Relaxed crystal structures

SrPt2B (P6222), relaxed in r2SCAN:
{"group": "P6_222", "cell": {"a": 5.663, "c": 7.528}, "sites": [["Sr", "3c", 0.5, 0, 0], ["Pt", "6i", 0.1479, 0.2958, 0], ["B", "3d", 0.5, 0, 0.5]]}

Ni3Pt2B2 (C2/m), relaxed in r2SCAN:
{"group": "C2/m", "cell": {"a": 8.019, "b": 3.019, "c": 6.551, "beta": 112.48}, "sites": [["Ni", "2a", 0, 0, 0], ["Ni", "4i", 0.122, 0, 0.4284], ["Pt", "4i", 0.3418, 0, 0.2089], ["B", "4i", 0.3484, 0, 0.7563]]}

Ni3Pt2B2 (C2/c), relaxed in r2SCAN:
{"group": "C2/c", "cell": {"a": 11.521, "b": 4.907, "c": 5.316, "beta": 96.34}, "sites": [["Ni", "8f", 0.0817, 0.114, 0.4226], ["Pt", "8f", 0.2175, 0.5441, 0.3263], ["Ni", "4e", 0, 0.5716, 0.25], ["B", "8f", 0.0976, 0.2716, 0.0725]]}

Pt5B2 (C2/c), relaxed in PBEsol:
{"group": "C2/c", "cell": {"a": 13.693, "b": 4.744, "c": 5.85, "beta": 103.51}, "sites": [["Pt", "4e", 0, 0.0781, 0.25], ["Pt", "8f", 0.0913, 0.3972, 0.9436], ["Pt", "8f", 0.1969, 0.1192, 0.6509], ["B", "8f", 0.1475, 0.2596, 0.2905]]}
